Relaxed point defects in RuBiSe (P21/c)

Each is one defect in a periodic cell, named by the atoms that it adds and removes. Nearby atoms may have rearranged, and its site needn't be the most stable one. Unless it was free, the lattice is the bulk crystal's, which may come from another functional.

Se in place of one Ru atom (Bi16Ru15Se17, charge +4), relaxed in r2SCAN:
48
Lattice="-3.9087 6.4436 -6.0557 -3.9087 -6.4436 -6.0557 -9.1915 6.4436 5.9707" pbc="T T T"
Bi -7.121 -0.93 -8.082
Se -10.587 4.144 -8.049
Ru -8.35 3.183 -7.903
Ru -4.703 -0.075 -7.201
Se -9.054 0.906 -7.194
Bi -12.426 2.349 -6.915
Bi -5.921 -4.109 -6.812
Bi -5.918 2.343 -6.814
Bi -8.502 4.152 -5.344
Se -5.652 5.509 -5.189
Se -11.906 5.564 -5.074
Se -5.353 -0.838 -4.963
Ru -9.651 0.088 -4.951
Ru -9.685 6.553 -4.912
Se -15.874 6.356 -4.721
Ru -12.571 3.316 -4.291
Ru -6.052 -3.087 -4.234
Se -10.331 2.353 -4.19
Ru -6.023 3.347 -4.224
Se -3.799 -3.916 -4.054
Se -3.812 2.322 -4.101
Bi -7.264 0.912 -3.83
Bi -7.253 7.368 -3.819
Bi -13.532 7.376 -3.685
Bi -9.803 -0.888 -2.354
Bi -3.285 -0.855 -2.326
Bi -9.773 5.544 -2.348
Ru -11.01 3.12 -1.959
Se -13.223 4.088 -2.023
Se -6.697 4.103 -1.986
Se -13.236 10.546 -2.045
Ru -4.458 3.148 -1.897
Ru -10.984 9.592 -1.935
Se -11.779 0.898 -1.464
Ru -7.356 6.374 -1.265
Ru -0.886 -0.084 -1.215
Ru -7.399 -0.034 -1.235
Se -5.141 0.905 -1.089
Se -11.629 7.312 -1.144
Bi -8.592 2.341 -0.83
Bi -11.108 4.135 0.66
Bi -4.581 4.119 0.74
Bi -11.034 10.333 0.654
Se -7.975 5.593 0.983
Ru -12.302 6.541 1.095
Ru -8.698 3.341 1.751
Se -6.459 2.362 1.888
Bi -9.855 7.352 2.127

Se in place of one Ru atom (Bi16Ru15Se17, charge +3, atomic moments summing to 0.9 μB), relaxed in r2SCAN:
48
Lattice="-3.9087 6.4436 -6.0557 -3.9087 -6.4436 -6.0557 -9.1915 6.4436 5.9707" pbc="T T T"
Bi -7.121 -0.929 -8.073
Se -10.593 4.145 -8.052
Ru -8.356 3.189 -7.9
Ru -4.7 -0.074 -7.2
Se -9.055 0.91 -7.19
Bi -12.429 2.349 -6.921
Bi -5.92 -4.11 -6.814
Bi -5.918 2.348 -6.819
Bi -8.486 4.159 -5.343
Se -5.596 5.521 -5.182
Se -11.894 5.553 -5.071
Se -5.359 -0.842 -4.96
Ru -9.656 0.09 -4.949
Ru -9.679 6.558 -4.911
Se -15.882 6.351 -4.683
Ru -12.582 3.304 -4.299
Ru -6.053 -3.1 -4.238
Se -10.335 2.362 -4.202
Ru -6.042 3.331 -4.238
Se -3.819 2.33 -4.092
Se -3.803 -3.924 -4.046
Bi -7.272 0.915 -3.826
Bi -7.247 7.355 -3.83
Bi -13.532 7.364 -3.69
Bi -9.817 -0.875 -2.352
Bi -9.768 5.547 -2.356
Bi -3.288 -0.854 -2.324
Se -13.238 10.553 -2.057
Ru -11 3.136 -1.964
Se -13.22 4.088 -2.028
Se -6.685 4.103 -1.991
Ru -4.442 3.157 -1.877
Ru -10.984 9.597 -1.931
Se -11.775 0.903 -1.438
Ru -0.891 -0.076 -1.252
Ru -7.358 6.373 -1.271
Ru -7.402 -0.043 -1.235
Se -5.148 0.904 -1.096
Se -11.63 7.312 -1.144
Bi -8.591 2.346 -0.831
Bi -11.117 4.125 0.653
Bi -4.583 4.121 0.749
Bi -11.043 10.333 0.661
Se -7.974 5.583 0.979
Ru -12.307 6.546 1.098
Ru -8.697 3.334 1.749
Se -6.455 2.363 1.893
Bi -9.86 7.341 2.128

Se in place of one Ru atom (Bi16Ru15Se17, charge +1, atomic moments summing to 0.9 μB), relaxed in r2SCAN:
48
Lattice="-3.9087 6.4436 -6.0557 -3.9087 -6.4436 -6.0557 -9.1915 6.4436 5.9707" pbc="T T T"
Bi -7.122 -0.937 -8.081
Se -10.592 4.135 -8.055
Ru -8.357 3.192 -7.906
Ru -4.699 -0.075 -7.214
Se -9.042 0.906 -7.175
Bi -12.428 2.339 -6.915
Bi -5.912 -4.126 -6.823
Bi -5.919 2.353 -6.821
Bi -8.453 4.158 -5.345
Se -11.874 5.541 -5.06
Se -5.491 5.524 -5.113
Se -5.357 -0.855 -4.972
Ru -9.649 0.089 -4.94
Ru -9.657 6.555 -4.903
Se -15.869 6.327 -4.676
Ru -6.041 -3.12 -4.252
Ru -12.581 3.292 -4.301
Ru -6.081 3.288 -4.253
Se -10.329 2.365 -4.191
Se -3.849 2.322 -4.077
Se -3.787 -3.93 -4.047
Bi -7.262 0.904 -3.808
Bi -7.212 7.33 -3.838
Bi -13.529 7.356 -3.711
Bi -9.752 5.545 -2.36
Bi -9.825 -0.855 -2.332
Bi -3.287 -0.855 -2.32
Se -13.24 10.564 -2.077
Ru -10.965 3.157 -1.951
Se -13.199 4.083 -2.027
Se -6.672 4.089 -1.993
Ru -10.975 9.602 -1.922
Ru -4.426 3.153 -1.845
Ru -0.905 -0.075 -1.322
Se -11.716 0.9 -1.32
Ru -7.346 6.364 -1.27
Ru -7.394 -0.066 -1.229
Se -5.15 0.896 -1.1
Se -11.63 7.31 -1.15
Bi -8.579 2.335 -0.823
Bi -11.104 4.136 0.658
Bi -11.047 10.301 0.674
Bi -4.569 4.117 0.76
Se -7.969 5.581 0.982
Ru -12.318 6.552 1.086
Ru -8.677 3.325 1.746
Se -6.438 2.356 1.903
Bi -9.867 7.318 2.151

Se in place of one Bi atom (Bi31Ru32Se33, charge +1), relaxed in r2SCAN:
96
Lattice="13.1002 0 0.085 -5.2829 0 12.0265 -2.6414 -12.8872 6.0132" pbc="T T T"
Se 5.098 -0.873 1.093
Se 11.651 -0.867 1.134
Ru 4.411 -3.136 1.854
Ru 10.967 -3.133 1.893
Se 0.112 -4.098 1.952
Se 6.66 -4.091 1.998
Bi 0.673 -7.325 3.787
Bi 7.218 -7.334 3.81
Bi 0.666 -0.888 3.776
Bi 7.214 -0.887 3.811
Se 3.793 -2.347 4.107
Se 10.34 -2.344 4.144
Ru -0.512 -3.304 4.203
Ru 6.039 -3.301 4.248
Ru 3.098 -6.521 4.864
Ru 9.647 -6.533 4.9
Ru 3.092 -0.086 4.862
Ru 9.639 -0.079 4.913
Se -1.203 -5.577 4.952
Se 5.345 -5.565 5.006
Bi 1.908 -10.556 5.287
Bi 8.458 -10.56 5.328
Bi 1.912 -4.112 5.292
Bi 8.464 -4.116 5.329
Se -0.649 -8.787 6.745
Bi 5.891 -8.778 6.815
Bi -0.656 -2.345 6.784
Bi 5.911 -2.329 6.823
Se 2.474 -7.306 7.095
Se 9.036 -7.337 7.134
Se 2.471 -0.879 7.108
Ru -1.845 -12.763 7.213
Ru -1.76 -6.483 7.174
Ru 4.723 -6.366 7.249
Se 9.023 -0.889 7.153
Ru 4.697 -12.788 7.251
Ru 1.682 -9.547 7.817
Ru 8.341 -9.59 7.899
Ru 8.336 -3.166 7.907
Ru 1.774 -3.144 7.867
Se -2.556 -10.556 7.982
Se 3.954 -10.518 7.991
Se -2.516 -4.166 7.958
Se 4.025 -4.097 8.011
Bi 0.582 -11.987 8.305
Bi 7.123 -11.99 8.347
Bi 0.606 -5.571 8.293
Bi 7.153 -5.567 8.345
Bi -1.942 -7.363 9.777
Bi 4.574 -7.335 9.826
Bi -1.969 -0.91 9.789
Bi 4.577 -0.89 9.826
Se 1.139 -8.78 10.127
Se 1.15 -2.351 10.118
Ru -3.139 -9.755 10.204
Ru 3.369 -9.736 10.243
Se 7.705 -8.797 10.156
Ru -3.15 -3.329 10.212
Se 7.708 -2.353 10.153
Ru 3.4 -3.299 10.26
Ru 0.454 -6.524 10.883
Ru 7.005 -6.538 10.921
Ru 0.445 -0.084 10.878
Ru 7.003 -0.084 10.921
Se -3.855 -12.016 10.992
Se 2.692 -12.008 11.015
Se -3.84 -5.595 10.968
Se 2.701 -5.561 11.02
Bi -0.729 -10.561 11.309
Bi -0.729 -4.114 11.31
Bi 5.824 -4.118 11.347
Bi 5.813 -10.552 11.358
Bi -3.292 -8.776 12.806
Bi 3.261 -8.77 12.835
Bi -3.296 -2.327 12.788
Bi 3.254 -2.319 12.834
Se -0.169 -7.317 13.125
Ru -4.479 -12.803 13.238
Se 6.383 -7.317 13.174
Ru -4.469 -6.366 13.219
Ru 2.077 -12.803 13.262
Ru 2.079 -6.356 13.262
Ru -0.867 -9.584 13.88
Se -5.18 -10.53 14.049
Se 1.379 -10.541 14.023
Ru 5.682 -9.581 13.954
Bi -2.049 -11.995 14.317
Bi -2.048 -5.55 14.314
Bi 4.502 -12.002 14.359
Bi 4.502 -5.544 14.354
Se -1.492 -8.789 16.128
Se 5.037 -8.781 16.173
Ru -5.803 -9.707 16.334
Ru 0.754 -9.747 16.272
Se -6.494 -12.016 16.996
Se 0.051 -12.009 17.033

One interstitial Ru atom (Bi32Ru33Se32, charge +4, atomic moments summing to 1.9 μB), relaxed in r2SCAN:
97
Lattice="13.1002 0 0.085 -5.2829 0 12.0265 -2.6414 -12.8872 6.0132" pbc="T T T"
Se 5.107 -0.876 1.087
Se 11.654 -0.86 1.098
Ru 4.41 -3.141 1.853
Ru 10.946 -3.143 1.872
Se 0.109 -4.091 1.97
Se 6.649 -4.101 1.985
Bi 0.667 -7.339 3.774
Bi 7.213 -7.348 3.797
Bi 0.703 -0.86 3.758
Bi 7.19 -0.888 3.791
Se 10.459 -2.141 3.923
Se 3.787 -2.337 4.096
Ru -0.522 -3.263 4.241
Ru 6.024 -3.299 4.238
Ru 9.643 -6.556 4.905
Ru 3.089 -6.536 4.863
Ru 3.111 -0.07 4.867
Ru 9.63 -0.096 4.907
Se -1.212 -5.575 4.967
Se 5.32 -5.575 4.987
Bi 1.917 -10.56 5.29
Bi 8.457 -10.543 5.334
Bi 8.366 -4.224 5.338
Bi 1.943 -4.125 5.303
Ru 10.291 -2.476 6.219
Bi -0.644 -8.783 6.774
Bi 5.891 -8.769 6.813
Bi 5.902 -2.309 6.807
Bi -0.335 -2.187 6.798
Se 9.028 -7.358 7.144
Se 2.473 -7.326 7.104
Se 2.539 -0.846 7.133
Ru -1.837 -12.809 7.195
Ru 4.714 -12.8 7.239
Ru -1.838 -6.385 7.208
Ru 4.716 -6.359 7.239
Se 8.955 -0.727 7.192
Ru 1.775 -9.581 7.863
Ru 8.321 -9.589 7.917
Se -2.649 -4.202 7.949
Ru 1.84 -3.147 7.896
Se -2.528 -10.542 7.966
Se 4.015 -10.538 7.995
Se 4.061 -4.107 8.016
Ru 8.267 -3.156 7.958
Bi 0.598 -11.985 8.29
Bi 7.116 -11.966 8.307
Bi 0.599 -5.552 8.296
Bi 7.131 -5.582 8.345
Bi -1.958 -7.344 9.79
Bi 4.577 -7.334 9.822
Bi -1.96 -0.898 9.795
Bi 4.585 -0.892 9.828
Se 1.157 -8.782 10.108
Se 1.176 -2.353 10.144
Ru -3.154 -9.749 10.216
Ru 3.403 -9.741 10.247
Se 7.711 -8.779 10.155
Ru -3.144 -3.3 10.194
Se 7.691 -2.35 10.186
Ru 3.414 -3.305 10.256
Ru 0.457 -6.525 10.876
Ru 7.012 -6.528 10.927
Ru 0.458 -0.085 10.876
Ru 7.002 -0.064 10.922
Se -3.851 -11.969 10.971
Se 2.708 -11.987 11.016
Se -3.838 -5.571 10.986
Se 2.703 -5.565 11.015
Bi -0.715 -10.552 11.298
Bi 5.821 -10.519 11.33
Bi -0.729 -4.121 11.298
Bi 5.819 -4.135 11.332
Bi -3.281 -8.754 12.787
Bi 3.26 -8.754 12.821
Bi -3.291 -2.329 12.79
Bi 3.237 -2.328 12.817
Se -0.17 -7.312 13.116
Ru -4.474 -12.815 13.198
Se 6.387 -7.316 13.164
Ru -4.474 -6.353 13.226
Ru 2.101 -12.778 13.257
Ru 2.076 -6.354 13.255
Ru -0.872 -9.573 13.872
Ru 5.692 -9.578 13.917
Se -5.143 -10.53 13.989
Se 1.377 -10.514 14.011
Bi -2.029 -11.971 14.332
Bi -2.049 -5.547 14.309
Bi 4.412 -11.884 14.418
Bi 4.499 -5.565 14.352
Se -1.495 -8.79 16.124
Ru -5.789 -9.753 16.223
Se 5.072 -8.792 16.168
Ru 0.755 -9.741 16.263
Se -6.489 -12.011 16.983
Se 0.061 -12.006 17.022

One Ru vacancy (Bi32Ru31Se32, charge -3, atomic moments summing to 0.9 μB), relaxed in r2SCAN:
95
Lattice="13.1002 0 0.085 -5.2829 0 12.0265 -2.6414 -12.8872 6.0132" pbc="T T T"
Se 5.145 -0.86 1.112
Se 11.735 -0.869 1.162
Ru 4.445 -3.158 1.854
Ru 10.965 -3.146 1.895
Se 0.138 -4.087 1.96
Se 6.69 -4.095 1.991
Bi 0.586 -0.88 3.631
Bi 0.67 -7.344 3.781
Bi 7.229 -7.338 3.812
Bi 7.224 -0.882 3.804
Se 3.785 -2.34 4.075
Se 10.346 -2.342 4.143
Ru -0.512 -3.29 4.207
Ru 6.054 -3.295 4.25
Ru 3.078 -0.08 4.834
Ru 3.093 -6.511 4.859
Ru 9.639 -6.536 4.915
Ru 9.644 -0.08 4.905
Se -1.215 -5.575 4.966
Se 5.342 -5.557 4.998
Bi 1.898 -10.562 5.303
Bi 8.476 -10.572 5.345
Bi 1.907 -4.092 5.281
Bi 8.468 -4.112 5.34
Bi -0.667 -8.798 6.813
Bi 5.911 -8.769 6.824
Bi -0.643 -2.3 6.761
Bi 5.902 -2.317 6.816
Se 2.48 -7.313 7.104
Se 2.448 -0.874 7.064
Se 9.019 -0.877 7.149
Ru 4.753 -12.805 7.239
Se 9.027 -7.314 7.161
Ru -1.829 -6.354 7.215
Ru 4.724 -6.349 7.243
Ru 1.796 -9.603 7.883
Ru 8.331 -9.566 7.926
Ru 1.765 -3.135 7.863
Ru 8.321 -3.145 7.913
Se -2.529 -10.536 8.039
Se 4.035 -10.546 8.007
Se -2.519 -4.087 7.975
Se 4.013 -4.086 8.004
Bi 0.548 -12 8.207
Bi 7.198 -12.027 8.33
Bi 0.597 -5.546 8.298
Bi 7.139 -5.546 8.348
Bi -1.975 -7.318 9.791
Bi 4.58 -7.331 9.821
Bi 4.574 -0.888 9.808
Bi -2.014 -0.847 9.817
Se 1.152 -8.798 10.113
Se 1.146 -2.335 10.113
Ru -3.16 -9.711 10.239
Se 7.694 -8.778 10.169
Ru -3.15 -3.3 10.232
Se 7.708 -2.33 10.17
Ru 3.411 -9.744 10.259
Ru 3.393 -3.293 10.254
Ru 6.955 -0.08 10.842
Ru 0.451 -6.521 10.876
Ru 6.996 -6.518 10.926
Ru 0.456 -0.079 10.878
Se -3.846 -12.011 10.996
Se 2.665 -12.012 10.969
Se -3.858 -5.552 10.989
Se 2.701 -5.561 11.018
Bi -0.737 -10.568 11.302
Bi 5.815 -10.563 11.345
Bi -0.739 -4.098 11.313
Bi 5.828 -4.093 11.345
Bi -3.291 -8.769 12.809
Bi 3.261 -8.778 12.829
Bi -3.257 -2.264 12.833
Bi 3.294 -2.318 12.828
Se -0.16 -7.326 13.119
Ru -4.485 -12.79 13.231
Ru 2.066 -12.8 13.242
Se 6.385 -7.319 13.169
Ru -4.466 -6.36 13.23
Ru 2.09 -6.365 13.26
Ru -0.871 -9.585 13.883
Ru 5.675 -9.585 13.913
Se -5.177 -10.535 13.988
Se 1.379 -10.545 14.021
Bi -2.055 -12 14.318
Bi -2.046 -5.545 14.311
Bi 4.497 -11.996 14.35
Bi 4.506 -5.549 14.359
Se -1.489 -8.789 16.137
Ru -5.793 -9.745 16.224
Se 5.064 -8.8 16.175
Ru 0.762 -9.74 16.273
Se 0.063 -12.009 17.017
Se -6.48 -12.019 17.086

Bi in place of one Se atom (Bi33Ru32Se31, charge -1), loosely relaxed in r2SCAN:
96
Lattice="13.1002 0 0.085 -5.2829 0 12.0265 -2.6414 -12.8872 6.0132" pbc="T T T"
Se 5.116 -0.873 1.09
Se 11.673 -0.875 1.149
Ru 4.415 -3.138 1.853
Ru 10.965 -3.148 1.901
Se 0.112 -4.109 1.958
Se 6.667 -4.093 1.998
Bi 0.727 -0.964 3.737
Bi 0.671 -7.333 3.767
Bi 7.222 -7.344 3.811
Bi 7.177 -0.908 3.794
Se 3.798 -2.351 4.11
Ru -0.512 -3.337 4.208
Ru 6.031 -3.313 4.246
Se 10.327 -2.365 4.153
Ru 3.097 -6.532 4.86
Ru 9.635 -6.53 4.909
Ru 3.115 -0.086 4.858
Ru 9.516 -0.144 4.914
Se -1.218 -5.575 4.96
Se 5.344 -5.577 5.006
Bi 1.91 -10.557 5.292
Bi 8.459 -10.562 5.337
Bi 1.909 -4.126 5.296
Bi 8.455 -4.121 5.343
Bi -0.642 -8.755 6.771
Bi 5.904 -8.775 6.818
Bi -0.666 -2.33 6.783
Bi 5.898 -2.336 6.821
Se 2.475 -7.316 7.105
Se 2.47 -0.87 7.097
Ru -1.82 -12.8 7.196
Ru 4.72 -12.804 7.246
Se 9.026 -7.319 7.153
Ru 4.723 -6.365 7.249
Ru -1.829 -6.345 7.202
Se 8.984 -0.891 7.181
Se -2.511 -10.51 7.948
Ru 1.777 -9.576 7.863
Ru 8.325 -9.579 7.901
Ru 8.305 -3.159 7.926
Ru 1.773 -3.136 7.864
Se 4.023 -10.54 8.009
Se -2.538 -4.093 7.977
Se 4.019 -4.097 8.011
Bi 0.594 -11.988 8.3
Bi 7.139 -5.559 8.348
Bi 0.597 -5.542 8.296
Bi 7.138 -12 8.364
Bi -1.938 -7.27 9.778
Bi 4.587 -7.332 9.826
Bi -1.974 -0.907 9.846
Bi 4.582 -0.892 9.824
Se 1.171 -8.764 10.112
Se 1.155 -2.338 10.114
Ru -3.093 -9.623 10.167
Se 7.716 -8.784 10.158
Ru -3.161 -3.308 10.237
Se 7.695 -2.351 10.172
Ru 3.406 -9.738 10.258
Ru 3.403 -3.299 10.263
Ru 0.469 -6.502 10.88
Ru 6.999 -6.529 10.922
Ru 0.457 -0.079 10.882
Ru 6.998 -0.083 10.925
Bi -3.804 -12.004 10.965
Se 2.7 -12.003 11.016
Se -3.857 -5.559 10.981
Se 2.714 -5.561 11.025
Bi -0.702 -10.528 11.286
Bi -0.726 -4.104 11.309
Bi 5.806 -10.578 11.36
Bi 5.819 -4.117 11.355
Bi -3.275 -8.761 12.783
Bi 3.266 -8.769 12.835
Bi -3.289 -2.328 12.798
Bi 3.269 -2.324 12.836
Se -0.165 -7.314 13.118
Se 6.381 -7.322 13.164
Ru -4.471 -6.364 13.22
Ru 2.081 -12.803 13.263
Ru 2.085 -6.356 13.268
Ru -4.517 -12.854 13.352
Ru -0.864 -9.586 13.873
Ru 5.684 -9.586 13.924
Se -5.172 -10.557 14.001
Se 1.383 -10.541 14.019
Bi -2.061 -11.994 14.308
Bi -2.048 -5.549 14.314
Bi 4.499 -11.996 14.364
Bi 4.503 -5.556 14.361
Se -1.49 -8.796 16.123
Ru -5.794 -9.737 16.233
Se 5.058 -8.791 16.176
Ru 0.758 -9.749 16.27
Se -6.495 -12 16.998
Se 0.061 -12.012 17.029
